Relaxed surfaces of BaY3LaSi3O13 (P-1)

Miller indices refer to the conventional cell with roughly a = 9.6 Å, b = 9.5 Å, c = 7.1 Å, alpha = 90.2°, beta = 89.8°, gamma = 120.1°. A slab's termination, or an adsorbate's site, needn't be the most stable one. Unless it was free, the lattice is the bulk crystal's, which may come from another functional.

A (001) slab (4 Ba, 4 La, 52 O, 12 Si and 12 Y atoms), relaxed in r2SCAN:
84
Lattice="9.4633 0 0 -4.6956 8.2729 0 0 0 29.8816" pbc="T T F"
Ba 4.957 2.903 7.858
O 2.906 1.17 8.397
O 4.277 5.459 8.439
O 7.524 2.158 8.504
O 1.791 5.839 9.541
Si 3.659 0.359 9.588
O -1.17 7.011 9.591
O 0.348 0.147 9.675
O 5.183 0.956 9.683
Si 3.257 5.165 9.686
La 2.798 8.254 9.737
Si 7.649 3.087 9.835
Y -3.49 6.392 9.799
Y 1.309 2.082 9.851
O -0.373 3.842 9.931
O 6.313 4.04 9.914
O 3.214 3.556 9.972
O 4.022 5.972 10.9
O 2.984 0.954 10.97
O 7.483 2.023 11.089
Y 0.128 5.759 11.069
Y 4.82 2.621 11.446
O 1.914 7.41 11.816
O -2.738 6.371 11.858
O 0.805 2.311 12.04
O 1.621 4.813 12.706
O -1.447 4.293 12.859
O 5.293 4.379 12.859
O -0.367 7.337 12.913
O 3.178 2.644 13.036
Si -2.781 5.209 13.006
O 5.83 1.364 13.075
Si 1.679 3.231 13.075
Y 3.565 6.251 13.138
Si 1.094 8.02 13.088
La 2.088 0.163 13.191
Y 8.293 1.97 13.235
O 4.497 8.212 13.277
O -2.795 6.035 14.435
O 1.862 7.439 14.405
O 0.938 2.866 14.5
Ba -0.053 5.436 14.84
Ba 4.821 2.837 15.041
O 7.562 2.238 15.446
O 3.83 5.407 15.382
O 2.906 0.834 15.477
O 0.27 0.061 16.604
Y -3.525 6.303 16.647
Y 1.203 2.022 16.744
La 2.68 8.11 16.691
Si 3.673 0.253 16.794
Si 3.089 5.042 16.806
O 1.59 5.629 16.845
O -1.062 6.909 16.807
Si 7.548 3.064 16.876
O 5.135 0.936 16.968
O -0.525 3.894 17.023
O 6.215 3.98 17.023
O 3.146 3.46 17.176
O 3.963 5.962 17.841
O 7.505 1.902 18.024
O 2.854 0.863 18.065
Y -0.053 5.652 18.435
Y 4.64 2.514 18.813
O -2.715 6.25 18.793
O 1.783 7.318 18.912
O 0.746 2.301 18.981
O 1.554 4.717 19.909
O -1.545 4.233 19.968
O 5.14 4.431 19.951
Si -2.881 5.186 20.047
Y 3.459 6.191 20.03
La 1.969 0.019 20.145
Y 8.257 1.881 20.083
Si 1.511 3.108 20.195
O -0.416 7.317 20.199
O 4.42 8.126 20.207
O 5.938 1.262 20.291
O 2.977 2.434 20.341
Si 1.109 7.913 20.294
O 0.491 2.814 21.442
O -2.757 6.115 21.377
O 1.862 7.102 21.485
Ba -0.19 5.37 22.023
